Relaxed structures from a DFT study of an adlayer of CH on Si-terminated TiSi(210) (axes b < c < a)

They can include metastable forms and reference structures, such as a clean host or a free molecule. Learned potentials proposed many of the starting structures, and made any amorphous part.

A slab (C10H10Si32Ti32), relaxed in rev-vdW-DF2 with the first 36 atoms held:
84
Lattice="10.9641 0 0 -4.5495 8.8918 0 0 0 22.5" pbc="T T F"
Si -0.157 1.901 6
Si 4.657 3.206 6
Si -2.432 6.347 6
Si 2.382 7.652 6
Ti 2.087 3.151 6.142
Ti 6.984 4.295 6.142
Ti -0.188 7.597 6.142
Ti 4.709 8.741 6.142
Ti 1.447 0.019 6.636
Ti 6.344 1.162 6.636
Ti -0.828 4.465 6.636
Ti 4.069 5.608 6.636
Si 3.774 1.107 6.778
Si 8.588 2.413 6.778
Si 1.499 5.553 6.778
Si 6.313 6.859 6.778
Si 8.401 0.67 8.426
Si 2.251 1.975 8.426
Si 6.126 5.116 8.426
Si -0.024 6.421 8.426
Ti -0.319 1.92 8.568
Ti 4.578 3.064 8.568
Ti -2.594 6.366 8.568
Ti 2.303 7.51 8.568
Ti 7.73 3.234 9.062
Ti 1.663 4.377 9.062
Ti 5.455 7.68 9.062
Ti -0.612 8.823 9.062
Si 6.182 1.181 9.204
Si -0.907 4.322 9.204
Si 3.907 5.627 9.204
Si -3.182 8.768 9.204
Si -0.155 0.744 10.852
Si 3.72 3.885 10.852
Si -2.43 5.19 10.852
Si 1.445 8.331 10.852
Ti 8.247 0.686 11.027
Ti 2.178 1.848 11.024
Ti 5.966 5.112 11.006
Ti -0.115 6.286 11.016
Ti 5.302 2.014 11.547
Ti -0.732 3.131 11.559
Si 7.64 3.099 11.584
Si 1.497 4.373 11.613
Ti 3.021 6.452 11.569
Si 5.327 7.544 11.598
Ti -3.041 7.562 11.58
Si -0.788 8.812 11.556
Si 1.258 2.247 13.376
Si 6.053 3.917 13.406
Ti -2.582 5.049 13.357
Si -1.015 7.071 13.438
Ti 1.139 8.308 13.361
Si 3.527 8.656 13.412
Ti 10.454 0.46 13.47
Ti 3.359 3.753 13.481
Ti 3.231 0.78 13.846
Ti 5.986 6.382 13.819
Ti 8.101 2.233 13.933
Ti 1.026 5.621 13.881
Si 5.501 1.791 14.268
Si -0.624 3.635 14.323
Si -3.082 7.889 14.307
Si 3.495 6.276 14.354
C 1.325 3.666 14.565
C 4.673 7.819 14.594
C 6.874 0.623 14.686
C 1.207 0.79 14.687
C 4.734 4.814 14.666
C -1.014 5.503 14.669
C 3.918 2.082 15.129
C 9.568 2.197 15.188
C 7.362 6.355 15.17
C 1.888 6.692 15.205
H 1.567 3.41 15.608
H 4.64 8.164 15.639
H 7.118 0.372 15.726
H 1.131 1.173 15.712
H 4.975 4.529 15.7
H -1.06 5.83 15.718
H 3.833 2.513 16.133
H 9.874 1.934 16.209
H 7.742 6.061 16.151
H 1.926 7.158 16.196

A slab (C10H10Si32Ti32), relaxed in rev-vdW-DF2 with the first 36 atoms held:
84
Lattice="10.9641 0 0 -4.5495 8.8918 0 0 0 22.5" pbc="T T F"
Si -0.157 1.901 6
Si 4.657 3.206 6
Si -2.432 6.347 6
Si 2.382 7.652 6
Ti 2.087 3.151 6.142
Ti 6.984 4.295 6.142
Ti -0.188 7.597 6.142
Ti 4.709 8.741 6.142
Ti 1.447 0.019 6.636
Ti 6.344 1.162 6.636
Ti -0.828 4.465 6.636
Ti 4.069 5.608 6.636
Si 3.774 1.107 6.778
Si 8.588 2.413 6.778
Si 1.499 5.553 6.778
Si 6.313 6.859 6.778
Si 8.401 0.67 8.426
Si 2.251 1.975 8.426
Si 6.126 5.116 8.426
Si -0.024 6.421 8.426
Ti -0.319 1.92 8.568
Ti 4.578 3.064 8.568
Ti -2.594 6.366 8.568
Ti 2.303 7.51 8.568
Ti 7.73 3.234 9.062
Ti 1.663 4.377 9.062
Ti 5.455 7.68 9.062
Ti -0.612 8.823 9.062
Si 6.182 1.181 9.204
Si -0.907 4.322 9.204
Si 3.907 5.627 9.204
Si -3.182 8.768 9.204
Si -0.155 0.744 10.852
Si 3.72 3.885 10.852
Si -2.43 5.19 10.852
Si 1.445 8.331 10.852
Ti 8.247 0.685 11.028
Ti 2.178 1.849 11.024
Ti 5.966 5.112 11.007
Ti -0.115 6.286 11.016
Ti 5.302 2.015 11.547
Ti -0.731 3.132 11.56
Si 7.641 3.099 11.584
Si 1.498 4.373 11.612
Ti 3.021 6.452 11.568
Si 5.327 7.544 11.598
Ti -3.041 7.562 11.58
Si -0.787 8.813 11.556
Si 1.259 2.248 13.377
Si 6.054 3.917 13.405
Ti -2.58 5.049 13.358
Si -1.012 7.072 13.438
Ti 1.141 8.31 13.36
Si 3.529 8.656 13.413
Ti 10.456 0.46 13.47
Ti 3.36 3.753 13.482
Ti 3.232 0.78 13.847
Ti 5.988 6.381 13.82
Ti 8.104 2.233 13.933
Ti 1.029 5.623 13.878
Si 5.502 1.792 14.268
Si -0.621 3.64 14.327
Si -3.08 7.889 14.306
Si 3.496 6.277 14.355
C 1.327 3.669 14.564
C 4.674 7.819 14.595
C 6.876 0.625 14.686
C 1.208 0.79 14.687
C 4.734 4.814 14.666
C -1.012 5.507 14.672
C 3.919 2.083 15.128
C 9.569 2.203 15.191
C 7.365 6.354 15.168
C 1.887 6.692 15.204
H 1.571 3.413 15.606
H 4.643 8.165 15.64
H 7.119 0.373 15.726
H 1.126 1.171 15.711
H 4.975 4.529 15.7
H -1.059 5.833 15.72
H 3.835 2.513 16.133
H 7.746 6.057 16.149
H 9.87 1.94 16.213
H 1.925 7.158 16.196

A slab (C10H10Si32Ti32), relaxed in rev-vdW-DF2 with the first 36 atoms held:
84
Lattice="10.9641 0 0 -4.5495 8.8918 0 0 0 22.5" pbc="T T F"
Si -0.157 1.901 6
Si 4.657 3.206 6
Si -2.432 6.347 6
Si 2.382 7.652 6
Ti 2.087 3.151 6.142
Ti 6.984 4.295 6.142
Ti -0.188 7.597 6.142
Ti 4.709 8.741 6.142
Ti 1.447 0.019 6.636
Ti 6.344 1.162 6.636
Ti -0.828 4.465 6.636
Ti 4.069 5.608 6.636
Si 3.774 1.107 6.778
Si 8.588 2.413 6.778
Si 1.499 5.553 6.778
Si 6.313 6.859 6.778
Si 8.401 0.67 8.426
Si 2.251 1.975 8.426
Si 6.126 5.116 8.426
Si -0.024 6.421 8.426
Ti -0.319 1.92 8.568
Ti 4.578 3.064 8.568
Ti -2.594 6.366 8.568
Ti 2.303 7.51 8.568
Ti 7.73 3.234 9.062
Ti 1.663 4.377 9.062
Ti 5.455 7.68 9.062
Ti -0.612 8.823 9.062
Si 6.182 1.181 9.204
Si -0.907 4.322 9.204
Si 3.907 5.627 9.204
Si -3.182 8.768 9.204
Si -0.155 0.744 10.852
Si 3.72 3.885 10.852
Si -2.43 5.19 10.852
Si 1.445 8.331 10.852
Ti 8.248 0.662 11.044
Ti 2.165 1.857 11.049
Ti 5.969 5.103 10.998
Ti -0.105 6.289 11.044
Ti 5.305 2.013 11.533
Ti -0.715 3.128 11.563
Si 7.655 3.085 11.569
Ti 3.034 6.46 11.575
Si 5.337 7.54 11.592
Ti -3.038 7.566 11.576
Si -0.807 8.833 11.578
Si 1.51 4.397 11.663
Ti 1.132 8.373 13.262
Si 1.333 2.192 13.423
Si 6.083 3.894 13.376
Ti 8.395 4.992 13.352
Si -1.06 6.949 13.39
Ti 10.445 0.467 13.466
Ti 3.386 3.746 13.499
Si 3.531 8.59 13.471
Ti 5.918 6.35 13.791
Ti 8.126 2.188 13.906
Ti 1.045 5.662 13.943
Ti 3.306 0.655 13.993
Si 5.534 1.812 14.272
Si -0.588 3.56 14.282
Si -3.145 7.845 14.265
C 1.354 3.671 14.55
Si 3.471 6.197 14.474
C 6.895 0.622 14.684
C 1.254 0.738 14.711
C 4.807 4.766 14.666
C -1.025 5.376 14.693
C 4.635 7.747 14.685
C 0.023 7.778 14.734
C 3.946 2.13 15.118
C 9.615 2.112 15.141
C 7.337 6.306 15.118
H 1.554 3.467 15.617
H 7.008 0.295 15.726
H 1.158 1.097 15.745
H 5.064 4.464 15.69
H -1.143 5.667 15.745
H 4.679 8.158 15.703
H -0.28 7.701 15.787
H 3.849 2.539 16.13
H 7.691 6.008 16.109
H 9.886 1.835 16.169

A slab (C10H10Si32Ti32), relaxed in rev-vdW-DF2 with the first 36 atoms held:
84
Lattice="10.9641 0 0 -4.5495 8.8918 0 0 0 22.5" pbc="T T F"
Si -0.157 1.901 6
Si 4.657 3.206 6
Si -2.432 6.347 6
Si 2.382 7.652 6
Ti 2.087 3.151 6.142
Ti 6.984 4.295 6.142
Ti -0.188 7.597 6.142
Ti 4.709 8.741 6.142
Ti 1.447 0.019 6.636
Ti 6.344 1.162 6.636
Ti -0.828 4.465 6.636
Ti 4.069 5.608 6.636
Si 3.774 1.107 6.778
Si 8.588 2.413 6.778
Si 1.499 5.553 6.778
Si 6.313 6.859 6.778
Si 8.401 0.67 8.426
Si 2.251 1.975 8.426
Si 6.126 5.116 8.426
Si -0.024 6.421 8.426
Ti -0.319 1.92 8.568
Ti 4.578 3.064 8.568
Ti -2.594 6.366 8.568
Ti 2.303 7.51 8.568
Ti 7.73 3.234 9.062
Ti 1.663 4.377 9.062
Ti 5.455 7.68 9.062
Ti -0.612 8.823 9.062
Si 6.182 1.181 9.204
Si -0.907 4.322 9.204
Si 3.907 5.627 9.204
Si -3.182 8.768 9.204
Si -0.155 0.744 10.852
Si 3.72 3.885 10.852
Si -2.43 5.19 10.852
Si 1.445 8.331 10.852
Ti 8.244 0.662 11.019
Ti 2.156 1.852 11.005
Ti 5.965 5.123 11.041
Ti -0.122 6.3 11.058
Ti -0.758 3.133 11.55
Ti 5.305 1.99 11.584
Si 7.618 3.075 11.575
Si 1.498 4.397 11.551
Ti 3.042 6.472 11.565
Ti -3.014 7.577 11.616
Si -0.786 8.807 11.602
Si 5.374 7.562 11.656
Ti 3.508 3.922 13.346
Ti 8.347 4.919 13.292
Si 1.256 2.692 13.379
Si 5.979 3.956 13.399
Si 3.741 8.449 13.433
Ti 10.621 0.619 13.459
Si -0.987 6.725 13.506
Ti 1.086 8.176 13.45
Ti 3.216 1.169 13.792
Ti 8.066 2.12 13.899
Ti 1.003 5.267 13.859
Ti 5.891 6.554 13.978
Si 5.594 1.695 14.256
Si -0.793 3.449 14.308
Si 3.282 6.278 14.273
Si -2.893 8.181 14.374
C 6.935 0.46 14.709
C 1.302 1.238 14.654
C 7.29 4.212 14.737
C 4.622 5.016 14.731
C -0.993 5.246 14.726
C -0.986 8.159 14.668
C 9.567 1.935 15.138
C 4.089 2.297 15.11
C 1.685 6.581 15.128
C 6.578 7.757 15.335
H 7.176 0.201 15.749
H 1.184 1.51 15.712
H -0.685 7.981 15.709
H 7.04 4.036 15.79
H 4.827 4.798 15.787
H -1.19 5.523 15.769
H 9.913 1.605 16.123
H 4.084 2.751 16.105
H 1.591 7.008 16.132
H 6.442 8.182 16.337

A slab (C12H12Si32Ti32), relaxed in rev-vdW-DF2 with the first 36 atoms held:
88
Lattice="10.9641 0 0 -4.5495 8.8918 0 0 0 22.5" pbc="T T F"
Si -0.157 1.901 6
Si 4.657 3.206 6
Si -2.432 6.347 6
Si 2.382 7.652 6
Ti 2.087 3.151 6.142
Ti 6.984 4.295 6.142
Ti -0.188 7.597 6.142
Ti 4.709 8.741 6.142
Ti 1.447 0.019 6.636
Ti 6.344 1.162 6.636
Ti -0.828 4.465 6.636
Ti 4.069 5.608 6.636
Si 3.774 1.107 6.778
Si 8.588 2.413 6.778
Si 1.499 5.553 6.778
Si 6.313 6.859 6.778
Si 8.401 0.67 8.426
Si 2.251 1.975 8.426
Si 6.126 5.116 8.426
Si -0.024 6.421 8.426
Ti -0.319 1.92 8.568
Ti 4.578 3.064 8.568
Ti -2.594 6.366 8.568
Ti 2.303 7.51 8.568
Ti 7.73 3.234 9.062
Ti 1.663 4.377 9.062
Ti 5.455 7.68 9.062
Ti -0.612 8.823 9.062
Si 6.182 1.181 9.204
Si -0.907 4.322 9.204
Si 3.907 5.627 9.204
Si -3.182 8.768 9.204
Si -0.155 0.744 10.852
Si 3.72 3.885 10.852
Si -2.43 5.19 10.852
Si 1.445 8.331 10.852
Ti 8.267 0.68 10.975
Ti 2.186 1.858 10.978
Ti 5.993 5.126 10.975
Ti -0.089 6.304 10.977
Ti 5.268 2 11.546
Ti -0.776 3.102 11.544
Ti 2.993 6.446 11.546
Ti -3.051 7.548 11.544
Si 7.602 3.067 11.587
Si 1.455 4.369 11.588
Si 5.327 7.513 11.587
Si -0.82 8.815 11.588
Si 1.155 2.254 13.248
Si 5.713 4.062 13.249
Si -1.119 6.7 13.248
Si 3.439 8.508 13.249
Ti 10.421 0.393 13.453
Ti 3.211 3.773 13.454
Ti 8.146 4.839 13.453
Ti 0.936 8.219 13.454
Ti 3.255 1.049 13.9
Ti 8.238 2.025 13.899
Ti 0.981 5.495 13.9
Ti 5.963 6.471 13.899
Si 5.656 1.885 14.329
Si -0.643 3.482 14.325
Si 3.381 6.331 14.329
Si -2.918 7.928 14.325
C 6.845 0.477 14.568
C 1.185 0.823 14.566
C 6.87 3.407 14.577
C 1.302 3.576 14.575
C 4.571 4.923 14.568
C -1.089 5.269 14.566
C 4.595 7.852 14.577
C -0.973 8.022 14.574
C 9.621 2.016 15.212
C 4.057 2.176 15.213
C 7.347 6.463 15.212
C 1.782 6.622 15.213
H 7.122 0.186 15.59
H 1.109 1.216 15.589
H 1.579 3.254 15.587
H 6.772 3.821 15.589
H 4.846 4.632 15.59
H -1.164 5.662 15.589
H -0.697 7.7 15.587
H 4.497 8.266 15.589
H 9.993 1.77 16.213
H 4.073 2.622 16.215
H 7.719 6.217 16.214
H 1.799 7.068 16.215
